Relaxed structures from a DFT study of interstitial H at the coincidence interface of RuAl(110) with Ti(0001)

They can include metastable forms and reference structures, such as a clean host or a free molecule. Learned potentials proposed many of the starting structures, and made any amorphous part.

A periodic cell (Al60HRu60Ti72), relaxed in r2SCAN with the first 38 atoms held:
193
Lattice="8.9482 4.2182 0 -2.9827 12.6547 0 -0.1492 -0.9537 22.2344" pbc="T T T"
Ti 2.856 1.254 19.24
Ti 2.778 13.701 19.25
Ti -0.05 1.439 19.283
Ti -1.22 3.969 19.327
Ti 4.975 8.47 19.323
Ti 6.72 10.925 19.283
Ti 3.974 11.203 19.319
Ti 5.659 13.474 19.33
Ti 6.041 5.853 19.366
Ti 3.259 6.085 19.406
Ti 0.498 6.358 19.377
Ti 2.273 8.807 19.404
Ti -0.477 9.043 19.405
Ti 7.348 3.346 19.546
Ti 4.458 3.516 19.536
Ti 1.592 3.727 19.467
Ti 1.17 11.446 19.471
Ti -1.696 11.624 19.53
Ru 5.856 7.551 21.419
Ru 5.816 11.782 21.43
Ru -0.094 3.385 21.458
Ru 2.894 3.369 21.535
Ru -0.136 7.584 21.454
Ru 2.866 7.565 21.456
Ru -0.166 11.747 21.544
Ru 2.815 11.728 21.479
Ru -0.139 -0.886 21.566
Ru 5.859 3.344 21.566
Al 1.38 1.241 21.705
Al 4.337 1.221 21.696
Al -1.605 5.46 21.748
Al 4.301 13.88 21.736
Al 4.407 5.44 21.793
Al 7.379 5.45 21.752
Al 1.424 5.458 21.792
Al -1.681 9.682 21.786
Al 1.304 9.677 21.804
Al 4.324 9.673 21.759
Ru 0.038 2.196 1.521
Ru 3.006 2.186 1.504
Al 1.525 4.299 1.51
Al 4.506 4.292 1.536
Al 7.479 4.293 1.544
Ru 0.026 6.405 1.538
Ru 6.012 6.41 1.547
Al -1.483 8.509 1.494
Al 1.511 8.513 1.501
Al 4.507 8.516 1.491
Al 7.493 8.518 1.489
Ru 5.989 10.62 1.532
Al -1.48 12.732 1.536
Al 1.503 12.727 1.514
Al 4.483 12.725 1.49
Ru 2.99 14.83 1.514
Ru 5.962 14.831 1.54
Ru 3.025 6.406 1.56
Ru 0 10.618 1.563
Ru 3.001 10.619 1.552
Ru 0.019 0.073 3.631
Al 1.521 2.185 3.647
Al 4.493 2.182 3.645
Ru 0.031 4.298 3.612
Ru 3.01 4.295 3.625
Ru 5.99 4.292 3.633
Ru 0.018 8.509 3.612
Ru 3.009 8.513 3.61
Ru 5.997 8.517 3.608
Ru 0.017 12.726 3.623
Ru 3.002 12.724 3.615
Ru 5.982 12.724 3.61
Al -1.465 6.403 3.665
Al 1.518 6.405 3.667
Al 4.509 6.405 3.67
Al 7.492 6.405 3.659
Al -1.483 10.616 3.671
Al 1.507 10.617 3.673
Al 4.499 10.618 3.668
Al 4.485 14.835 3.657
Al 1.528 4.299 5.723
Al 4.503 4.298 5.736
Al 7.479 4.297 5.742
Al -1.473 8.513 5.72
Al 1.517 8.516 5.712
Al 4.505 8.518 5.71
Al 7.497 8.518 5.711
Al -1.483 12.73 5.728
Al 1.502 12.73 5.708
Al 4.497 12.729 5.715
Ru 0.028 2.189 5.755
Ru 3.007 2.189 5.753
Ru 0.032 6.41 5.772
Ru 3.012 6.41 5.768
Ru 5.994 6.41 5.761
Ru 0.015 10.617 5.775
Ru 3.004 10.622 5.772
Ru 5.995 10.626 5.771
Ru 3.004 14.841 5.757
Ru 5.982 14.835 5.764
Al 1.516 2.184 7.838
Ru 0.052 4.304 7.841
Al 7.495 6.4 7.847
Ru 0.029 8.513 7.844
Ru 3.011 8.515 7.834
Ru 6.013 8.518 7.821
Ru 0.007 12.726 7.834
Ru 2.983 12.728 7.813
Ru 0.013 0.059 7.871
Al 4.494 2.191 7.851
Ru 3.024 4.306 7.867
Ru 5.987 4.298 7.877
Al -1.452 6.407 7.889
Al 1.533 6.409 7.894
Al 4.508 6.41 7.873
Al -1.478 10.618 7.892
Al 1.505 10.618 7.894
Al 4.5 10.62 7.882
Ru 5.985 12.73 7.852
Al 4.484 14.839 7.872
Al 4.56 8.51 9.816
Al 7.543 8.502 9.826
Al 1.458 12.745 9.826
Al 4.408 12.715 9.811
Al 1.567 4.302 9.878
Al 4.514 4.307 9.922
Al 7.464 4.292 9.913
Al -1.455 8.507 9.858
Al 1.536 8.508 9.864
Al -1.507 12.736 9.868
Ru 0.041 2.197 10.053
Ru 2.99 2.187 10.051
Ru 6.032 6.439 10.08
Ru 3.051 6.455 10.15
Ru 2.975 14.818 10.087
Ru 5.962 14.826 10.114
Ru 0.048 6.391 10.194
Ru 0.008 10.633 10.201
Ru 2.994 10.615 10.167
Ru 5.999 10.611 10.165
H 5.663 13.581 11.33
Ti 4.389 2.025 12.078
Ti 1.501 2.193 12.072
Ti 7.572 6.567 12.088
Ti 4.708 6.752 12.156
Ti 6.364 9.149 12.211
Ti 3.614 9.39 12.221
Ti 2.608 12.117 12.217
Ti 4.237 14.463 12.23
Ti -0.04 -0.126 12.335
Ti 0.216 4.722 12.279
Ti 1.912 6.997 12.315
Ti -0.831 7.282 12.334
Ti 0.915 9.731 12.305
Ti -1.815 10.024 12.345
Ti 5.366 11.812 12.265
Ti -0.172 12.34 12.261
Ti 6.001 4.285 12.382
Ti 3.092 4.502 12.364
Ti 2.881 1.289 14.508
Ti 0.045 1.508 14.522
Ti 2.718 13.696 14.51
Ti 7.393 3.371 14.648
Ti 4.533 3.579 14.633
Ti 1.675 3.801 14.615
Ti -1.149 4.024 14.579
Ti 6.171 5.94 14.562
Ti 3.368 6.14 14.616
Ti 0.551 6.342 14.642
Ti 4.998 8.46 14.579
Ti 2.207 8.691 14.626
Ti -0.584 8.943 14.611
Ti 6.669 10.804 14.593
Ti 3.861 11.066 14.557
Ti 1.072 11.332 14.606
Ti 5.549 13.441 14.569
Ti -1.712 11.59 14.656
Ti 4.328 1.962 16.98
Ti 1.466 2.175 16.985
Ti 7.584 6.609 16.986
Ti 4.796 6.862 17.019
Ti -0.79 7.381 17.023
Ti 6.472 9.244 17.019
Ti 3.679 9.502 17.002
Ti 0.886 9.739 17.044
Ti -1.916 9.95 17.044
Ti 5.329 11.845 16.977
Ti 2.515 12.05 17.011
Ti 4.205 14.397 17.009
Ti -0.135 -0.188 17.097
Ti 5.971 4.254 17.116
Ti 3.144 4.492 17.117
Ti 0.335 4.753 17.079
Ti 2.005 7.126 17.067
Ti -0.289 12.257 17.066

A periodic cell (Al60HRu60Ti72), relaxed in r2SCAN with the first 38 atoms held:
193
Lattice="8.9482 4.2182 0 -2.9827 12.6547 0 -0.1492 -0.9537 22.2344" pbc="T T T"
Ti 2.856 1.254 19.24
Ti 2.778 13.701 19.25
Ti -0.05 1.439 19.283
Ti -1.22 3.969 19.327
Ti 4.975 8.47 19.323
Ti 6.72 10.925 19.283
Ti 3.974 11.203 19.319
Ti 5.659 13.474 19.33
Ti 6.041 5.853 19.366
Ti 3.259 6.085 19.406
Ti 0.498 6.358 19.377
Ti 2.273 8.807 19.404
Ti -0.477 9.043 19.405
Ti 7.348 3.346 19.546
Ti 4.458 3.516 19.536
Ti 1.592 3.727 19.467
Ti 1.17 11.446 19.471
Ti -1.696 11.624 19.53
Ru 5.856 7.551 21.419
Ru 5.816 11.782 21.43
Ru -0.094 3.385 21.458
Ru 2.894 3.369 21.535
Ru -0.136 7.584 21.454
Ru 2.866 7.565 21.456
Ru -0.166 11.747 21.544
Ru 2.815 11.728 21.479
Ru -0.139 -0.886 21.566
Ru 5.859 3.344 21.566
Al 1.38 1.241 21.705
Al 4.337 1.221 21.696
Al -1.605 5.46 21.748
Al 4.301 13.88 21.736
Al 4.407 5.44 21.793
Al 7.379 5.45 21.752
Al 1.424 5.458 21.792
Al -1.681 9.682 21.786
Al 1.304 9.677 21.804
Al 4.324 9.673 21.759
Ru 0.037 2.194 1.521
Ru 3.004 2.185 1.504
Al 1.523 4.298 1.51
Al 4.505 4.291 1.535
Al 7.477 4.292 1.544
Ru 0.024 6.403 1.539
Ru 6.01 6.41 1.547
Al -1.486 8.508 1.494
Al 1.509 8.512 1.5
Al 4.505 8.515 1.492
Al 7.492 8.518 1.488
Ru 5.987 10.62 1.531
Al -1.481 12.731 1.537
Al 1.502 12.726 1.514
Al 4.48 12.724 1.491
Ru 2.988 14.829 1.514
Ru 5.96 14.83 1.54
Ru 3.023 6.405 1.56
Ru -0.002 10.617 1.562
Ru 2.999 10.619 1.552
Ru 0.016 0.072 3.63
Al 1.518 2.183 3.646
Al 4.49 2.181 3.646
Ru 0.028 4.295 3.613
Ru 3.007 4.292 3.626
Ru 5.986 4.29 3.632
Ru 0.014 8.507 3.611
Ru 3.004 8.51 3.609
Ru 5.994 8.514 3.607
Ru 0.015 12.725 3.624
Ru 2.998 12.723 3.616
Ru 5.977 12.723 3.61
Al -1.469 6.401 3.663
Al 1.513 6.402 3.667
Al 4.506 6.403 3.669
Al 7.49 6.403 3.658
Al -1.488 10.615 3.67
Al 1.503 10.615 3.672
Al 4.495 10.616 3.666
Al 4.481 14.834 3.658
Al 1.522 4.296 5.724
Al 4.5 4.295 5.739
Al 7.471 4.293 5.741
Al -1.481 8.51 5.716
Al 1.507 8.513 5.713
Al 4.499 8.513 5.707
Al 7.494 8.515 5.711
Al -1.485 12.728 5.728
Al 1.498 12.727 5.715
Al 4.49 12.727 5.716
Ru 0.024 2.186 5.754
Ru 3.002 2.186 5.752
Ru 0.024 6.407 5.77
Ru 3.006 6.406 5.764
Ru 5.993 6.406 5.758
Ru 0.008 10.616 5.771
Ru 2.999 10.619 5.769
Ru 5.988 10.62 5.769
Ru 2.998 14.838 5.758
Ru 5.976 14.836 5.767
Al 1.512 2.183 7.843
Al 4.484 2.186 7.848
Ru 0.048 4.3 7.843
Ru 0.007 8.508 7.845
Ru 3.005 8.511 7.825
Ru 6.006 8.514 7.817
Ru -0.006 12.721 7.84
Ru 2.98 12.723 7.824
Ru 5.976 12.723 7.845
Ru 0.005 0.065 7.869
Ru 3.017 4.302 7.867
Ru 5.987 4.293 7.884
Al -1.465 6.401 7.889
Al 1.521 6.408 7.885
Al 4.509 6.405 7.862
Al 7.489 6.401 7.85
Al -1.492 10.613 7.888
Al 1.496 10.613 7.879
Al 4.492 10.618 7.883
Al 4.483 14.833 7.871
Al 1.513 8.507 9.834
Al 4.549 8.504 9.813
Al 7.536 8.495 9.826
Al 1.45 12.743 9.83
Al 4.426 12.724 9.825
Al 1.567 4.304 9.891
Al 4.506 4.305 9.923
Al 7.467 4.284 9.924
Al -1.495 8.497 9.874
Al -1.52 12.728 9.879
Ru 0.038 2.196 10.059
Ru 2.986 2.183 10.055
Ru 6.024 6.436 10.086
Ru 3.047 6.455 10.113
Ru 2.965 14.815 10.076
Ru 5.951 14.787 10.149
Ru 0.033 6.383 10.183
Ru -0.003 10.629 10.185
Ru 2.977 10.613 10.163
Ru 5.97 10.594 10.179
Ti 4.407 2.03 12.08
Ti 1.513 2.189 12.077
Ti 7.569 6.563 12.094
Ti 4.298 14.494 12.136
Ti 4.713 6.772 12.162
Ti 1.893 6.941 12.218
Ti 6.406 9.158 12.223
Ti 3.729 9.514 12.211
Ti 5.441 11.922 12.229
Ti 2.659 12.155 12.209
Ti 0.221 4.699 12.292
Ti -0.812 7.298 12.33
Ti 0.914 9.78 12.265
Ti -1.83 10.047 12.282
Ti -0.147 12.368 12.266
Ti -0.037 -0.103 12.351
Ti 5.992 4.3 12.382
Ti 3.112 4.482 12.381
H 2.249 8.643 12.801
Ti 2.9 1.306 14.513
Ti 0.057 1.528 14.533
Ti 5.565 13.477 14.544
Ti 2.748 13.724 14.501
Ti 7.398 3.386 14.639
Ti 1.685 3.809 14.629
Ti -1.135 4.038 14.6
Ti 6.175 5.95 14.562
Ti 3.364 6.145 14.619
Ti 0.565 6.35 14.633
Ti 5.027 8.476 14.615
Ti -0.579 8.977 14.597
Ti 6.677 10.828 14.585
Ti 3.9 11.109 14.562
Ti 1.105 11.354 14.599
Ti -1.687 11.605 14.638
Ti 4.541 3.595 14.658
Ti 2.22 8.688 14.67
Ti 4.336 1.962 16.981
Ti 1.472 2.18 16.989
Ti 7.585 6.619 16.986
Ti 4.795 6.865 17.02
Ti -0.781 7.392 17.016
Ti 6.482 9.259 17.023
Ti 3.686 9.518 17
Ti 0.886 9.746 17.029
Ti -1.913 9.957 17.041
Ti 5.338 11.855 16.975
Ti 2.52 12.058 17.009
Ti 4.207 14.399 16.998
Ti -0.129 -0.187 17.098
Ti 5.979 4.258 17.119
Ti 3.152 4.494 17.124
Ti 0.341 4.758 17.083
Ti 2.013 7.122 17.058
Ti -0.287 12.261 17.063

A slab (Al60HRu60Ti72, net moment 21.5 μB), relaxed in r2SCAN with the first 38 atoms held:
193
Lattice="8.9482 4.2182 0 -2.9827 12.6547 0 0 0 32.91" pbc="T T F"
Ti -0.05 1.439 13.501
Ti 7.728 8.187 13.545
Ti 4.975 8.47 13.54
Ti 6.72 10.925 13.5
Ti 3.974 11.203 13.536
Ti 5.659 13.474 13.548
Ti 2.778 13.701 13.467
Ti -0.127 13.909 13.457
Ti 6.041 5.853 13.583
Ti 3.259 6.085 13.623
Ti 0.498 6.358 13.594
Ti 2.273 8.807 13.621
Ti -0.477 9.043 13.622
Ti 1.592 3.727 13.684
Ti 1.17 11.446 13.688
Ti -1.696 11.624 13.747
Ti 4.458 3.516 13.753
Ti 4.365 16.001 13.763
Ru 5.856 7.551 15.637
Ru 5.816 11.782 15.647
Ru -0.094 3.385 15.675
Ru -0.136 7.584 15.672
Ru 2.866 7.565 15.673
Ru 2.815 11.728 15.696
Ru 5.859 3.344 15.783
Ru 2.894 3.369 15.753
Ru -0.166 11.747 15.761
Ru 5.826 15.987 15.783
Al 1.38 1.241 15.922
Al 1.354 13.876 15.913
Al 4.407 5.44 16.011
Al 7.379 5.45 15.969
Al 1.424 5.458 16.01
Al -1.681 9.682 16.003
Al 1.304 9.677 16.021
Al 4.324 9.673 15.977
Al 7.343 9.678 15.965
Al 4.301 13.88 15.953
H 2.195 8.751 5.391
Ti 1.516 2.211 6.513
Ti 0.371 4.78 6.546
Ti 7.645 6.646 6.512
Ti 4.839 6.867 6.547
Ti 2.027 7.164 6.52
Ti -0.8 7.36 6.528
Ti 6.483 9.22 6.519
Ti 3.645 9.431 6.512
Ti 0.907 9.679 6.527
Ti -1.926 9.94 6.52
Ti 5.33 11.803 6.492
Ti 2.502 12.059 6.523
Ti -0.311 12.265 6.536
Ti 4.188 14.395 6.515
Ti 1.354 14.64 6.521
Ti 6.001 4.291 6.559
Ti 3.174 4.547 6.552
Ti 5.831 16.711 6.557
Ti 6.697 10.834 8.742
Ti 3.885 11.072 8.736
Ti 5.565 13.421 8.734
Ti 2.745 13.67 8.746
Ti -0.084 13.886 8.745
Ti 0.078 1.469 8.753
Ti 4.545 3.59 8.809
Ti 1.738 3.802 8.797
Ti 6.209 5.911 8.776
Ti 3.371 6.151 8.787
Ti 0.573 6.388 8.774
Ti 7.863 8.253 8.768
Ti 5.05 8.493 8.783
Ti 2.237 8.725 8.839
Ti -0.572 8.972 8.779
Ti 1.067 11.307 8.783
Ti -1.746 11.535 8.806
Ti 4.38 15.994 8.817
Ti 1.463 2.197 11.225
Ti 7.58 6.624 11.223
Ti 4.788 6.872 11.244
Ti -0.784 7.393 11.223
Ti 6.479 9.261 11.239
Ti 3.685 9.516 11.231
Ti 5.324 11.851 11.188
Ti 2.501 12.05 11.226
Ti 4.216 14.398 11.232
Ti 1.349 14.634 11.216
Ti 5.973 4.258 11.32
Ti 3.153 4.506 11.32
Ti 0.345 4.777 11.284
Ti 2.002 7.13 11.265
Ti 0.882 9.745 11.262
Ti -1.916 9.945 11.251
Ti -0.304 12.255 11.271
Ti 5.825 16.688 11.3
Al 7.342 7.563 17.947
Ru -0.113 1.239 17.972
Al 1.373 3.343 17.967
Al 4.356 3.336 17.991
Ru -0.125 5.447 17.989
Ru 2.873 5.449 18.011
Ru 5.862 5.454 17.998
Al -1.633 7.553 17.954
Al 1.362 7.557 17.96
Al 4.356 7.56 17.951
Ru -0.149 9.662 18.013
Ru 2.851 9.664 18.001
Ru 5.838 9.665 17.98
Al -1.627 11.776 17.993
Al 1.355 11.771 17.971
Al 4.332 11.769 17.951
Ru -0.127 13.884 17.956
Ru 2.841 13.874 17.966
Ru 5.813 13.875 17.992
Al 4.347 15.992 17.998
Al 1.37 1.228 20.094
Ru -0.124 3.339 20.08
Ru 2.856 3.337 20.089
Ru 5.838 3.336 20.093
Al 1.364 5.449 20.11
Al 4.358 5.448 20.115
Al 7.341 5.448 20.106
Ru -0.133 7.554 20.077
Ru 2.858 7.555 20.077
Ru 5.844 7.558 20.075
Al -1.633 9.661 20.115
Al 1.36 9.661 20.114
Al 4.348 9.662 20.108
Al 7.329 9.666 20.105
Ru -0.129 11.772 20.091
Ru 2.851 11.771 20.084
Ru 5.83 11.771 20.078
Al 1.359 13.882 20.092
Al 4.334 13.88 20.103
Ru 5.837 15.992 20.093
Ru -0.124 1.229 22.212
Al 1.363 3.338 22.193
Al 4.346 3.338 22.197
Ru -0.128 5.447 22.215
Ru 2.856 5.448 22.216
Ru 5.842 5.448 22.215
Al -1.623 7.556 22.189
Al 1.363 7.556 22.188
Al 4.35 7.556 22.188
Al 7.331 7.556 22.19
Ru -0.13 9.663 22.217
Ru 2.855 9.663 22.217
Ru 5.838 9.665 22.215
Al -1.62 11.773 22.197
Al 1.363 11.772 22.195
Al 4.345 11.773 22.192
Ru -0.128 13.883 22.21
Ru 2.851 13.882 22.212
Ru 5.833 13.881 22.215
Al 4.346 15.992 22.199
Al 1.364 1.229 24.311
Ru -0.127 3.339 24.297
Ru 2.855 3.338 24.298
Ru 5.837 3.338 24.299
Al 1.364 5.447 24.315
Al 4.348 5.447 24.314
Al 7.331 5.447 24.313
Ru -0.129 7.555 24.293
Ru 2.855 7.556 24.293
Ru 5.839 7.556 24.295
Al -1.622 9.664 24.315
Al 1.362 9.663 24.315
Al 4.347 9.664 24.315
Al 7.329 9.665 24.315
Ru -0.129 11.773 24.298
Ru 2.853 11.772 24.297
Ru 5.836 11.772 24.296
Al 1.363 13.883 24.311
Al 4.344 13.882 24.313
Ru 5.837 15.992 24.299
Ru -0.126 1.228 26.408
Al 1.364 3.338 26.384
Al 4.346 3.337 26.385
Ru -0.128 5.447 26.409
Ru 2.856 5.447 26.409
Ru 5.839 5.447 26.409
Al -1.62 7.555 26.381
Al 1.363 7.555 26.379
Al 4.347 7.555 26.38
Al 7.33 7.556 26.383
Ru -0.129 9.663 26.409
Ru 2.854 9.663 26.409
Ru 5.838 9.664 26.41
Al -1.62 11.772 26.386
Al 1.363 11.772 26.384
Al 4.345 11.772 26.383
Ru -0.128 13.882 26.407
Ru 2.853 13.881 26.407
Ru 5.835 13.881 26.409
Al 4.346 15.991 26.386

A slab (Al60HRu60Ti72, net moment 21.5 μB), relaxed in r2SCAN with the first 38 atoms held:
193
Lattice="8.9482 4.2182 0 -2.9827 12.6547 0 0 0 32.91" pbc="T T F"
Ti -0.05 1.439 13.501
Ti 7.728 8.187 13.545
Ti 4.975 8.47 13.54
Ti 6.72 10.925 13.5
Ti 3.974 11.203 13.536
Ti 5.659 13.474 13.548
Ti 2.778 13.701 13.467
Ti -0.127 13.909 13.457
Ti 6.041 5.853 13.583
Ti 3.259 6.085 13.623
Ti 0.498 6.358 13.594
Ti 2.273 8.807 13.621
Ti -0.477 9.043 13.622
Ti 1.592 3.727 13.684
Ti 1.17 11.446 13.688
Ti -1.696 11.624 13.747
Ti 4.458 3.516 13.753
Ti 4.365 16.001 13.763
Ru 5.856 7.551 15.637
Ru 5.816 11.782 15.647
Ru -0.094 3.385 15.675
Ru -0.136 7.584 15.672
Ru 2.866 7.565 15.673
Ru 2.815 11.728 15.696
Ru 5.859 3.344 15.783
Ru 2.894 3.369 15.753
Ru -0.166 11.747 15.761
Ru 5.826 15.987 15.783
Al 1.38 1.241 15.922
Al 1.354 13.876 15.913
Al 4.407 5.44 16.011
Al 7.379 5.45 15.969
Al 1.424 5.458 16.01
Al -1.681 9.682 16.003
Al 1.304 9.677 16.021
Al 4.324 9.673 15.977
Al 7.343 9.678 15.965
Al 4.301 13.88 15.953
H 3.997 12.762 5.345
Ti 1.514 2.209 6.516
Ti 0.367 4.777 6.546
Ti 7.646 6.648 6.508
Ti 4.834 6.878 6.533
Ti 2.023 7.125 6.539
Ti -0.79 7.366 6.529
Ti 6.491 9.226 6.537
Ti 3.681 9.446 6.541
Ti 0.89 9.706 6.545
Ti -1.921 9.945 6.529
Ti 5.325 11.827 6.453
Ti 2.533 12.065 6.467
Ti -0.298 12.278 6.548
Ti 4.183 14.37 6.472
Ti 1.348 14.644 6.543
Ti 6.002 4.287 6.564
Ti 3.184 4.543 6.562
Ti 5.828 16.706 6.567
Ti 6.698 10.849 8.742
Ti 3.891 11.082 8.725
Ti 5.565 13.43 8.729
Ti 2.75 13.66 8.73
Ti 0.073 1.47 8.755
Ti 4.549 3.592 8.825
Ti 1.739 3.802 8.799
Ti 6.208 5.915 8.765
Ti 3.381 6.157 8.788
Ti 0.57 6.384 8.778
Ti 7.869 8.25 8.776
Ti 5.054 8.485 8.79
Ti 2.235 8.723 8.806
Ti -0.567 8.975 8.783
Ti 1.089 11.319 8.773
Ti -1.737 11.54 8.813
Ti -0.093 13.895 8.762
Ti 4.378 15.981 8.809
Ti 1.462 2.198 11.226
Ti 7.579 6.624 11.224
Ti 4.794 6.867 11.242
Ti -0.786 7.393 11.224
Ti 6.48 9.264 11.241
Ti 3.679 9.511 11.233
Ti 5.326 11.849 11.182
Ti 2.503 12.053 11.22
Ti 4.213 14.395 11.223
Ti 1.353 14.633 11.221
Ti 5.977 4.26 11.321
Ti 3.152 4.506 11.323
Ti 0.348 4.777 11.287
Ti 2.005 7.139 11.268
Ti 0.888 9.745 11.265
Ti -1.915 9.945 11.254
Ti -0.301 12.252 11.274
Ti 5.829 16.685 11.301
Al 7.342 7.563 17.947
Ru -0.113 1.239 17.972
Al 1.373 3.343 17.967
Al 4.355 3.336 17.991
Ru -0.125 5.447 17.989
Ru 2.873 5.449 18.011
Ru 5.862 5.454 17.998
Al -1.633 7.554 17.954
Al 1.362 7.557 17.96
Al 4.356 7.56 17.951
Ru -0.149 9.662 18.013
Ru 2.851 9.664 18
Ru 5.839 9.665 17.98
Al -1.627 11.776 17.993
Al 1.355 11.771 17.972
Al 4.332 11.769 17.951
Ru -0.127 13.884 17.956
Ru 2.84 13.874 17.966
Ru 5.813 13.875 17.991
Al 4.347 15.992 17.998
Al 1.37 1.228 20.094
Ru -0.124 3.338 20.08
Ru 2.856 3.337 20.089
Ru 5.838 3.336 20.094
Al 1.364 5.449 20.111
Al 4.358 5.448 20.115
Al 7.341 5.448 20.106
Ru -0.132 7.554 20.078
Ru 2.858 7.555 20.077
Ru 5.844 7.558 20.075
Al -1.633 9.661 20.114
Al 1.36 9.661 20.114
Al 4.348 9.662 20.108
Al 7.329 9.666 20.105
Ru -0.129 11.772 20.091
Ru 2.851 11.771 20.084
Ru 5.83 11.771 20.078
Al 1.359 13.882 20.093
Al 4.334 13.88 20.103
Ru 5.837 15.991 20.093
Ru -0.124 1.229 22.212
Al 1.363 3.338 22.194
Al 4.346 3.338 22.197
Ru -0.128 5.447 22.215
Ru 2.856 5.448 22.216
Ru 5.842 5.448 22.215
Al -1.623 7.556 22.189
Al 1.363 7.555 22.188
Al 4.35 7.556 22.188
Al 7.331 7.556 22.19
Ru -0.13 9.662 22.217
Ru 2.855 9.663 22.217
Ru 5.838 9.665 22.215
Al -1.62 11.773 22.197
Al 1.363 11.772 22.195
Al 4.345 11.773 22.192
Ru -0.128 13.883 22.21
Ru 2.851 13.882 22.212
Ru 5.833 13.881 22.215
Al 4.346 15.992 22.199
Al 1.364 1.229 24.312
Ru -0.127 3.339 24.297
Ru 2.855 3.338 24.298
Ru 5.837 3.338 24.299
Al 1.364 5.447 24.315
Al 4.348 5.447 24.314
Al 7.331 5.447 24.313
Ru -0.129 7.555 24.293
Ru 2.855 7.556 24.293
Ru 5.839 7.556 24.295
Al -1.622 9.664 24.315
Al 1.362 9.663 24.316
Al 4.347 9.664 24.316
Al 7.329 9.665 24.315
Ru -0.129 11.773 24.298
Ru 2.853 11.772 24.297
Ru 5.836 11.772 24.296
Al 1.363 13.883 24.312
Al 4.344 13.882 24.313
Ru 5.837 15.992 24.3
Ru -0.126 1.228 26.408
Al 1.364 3.338 26.384
Al 4.346 3.337 26.385
Ru -0.128 5.447 26.409
Ru 2.856 5.447 26.409
Ru 5.839 5.446 26.409
Al -1.62 7.555 26.381
Al 1.363 7.555 26.38
Al 4.347 7.555 26.381
Al 7.33 7.555 26.383
Ru -0.129 9.663 26.409
Ru 2.855 9.662 26.409
Ru 5.838 9.664 26.41
Al -1.62 11.772 26.386
Al 1.363 11.771 26.385
Al 4.345 11.772 26.383
Ru -0.128 13.882 26.407
Ru 2.853 13.881 26.408
Ru 5.835 13.881 26.409
Al 4.346 15.991 26.386
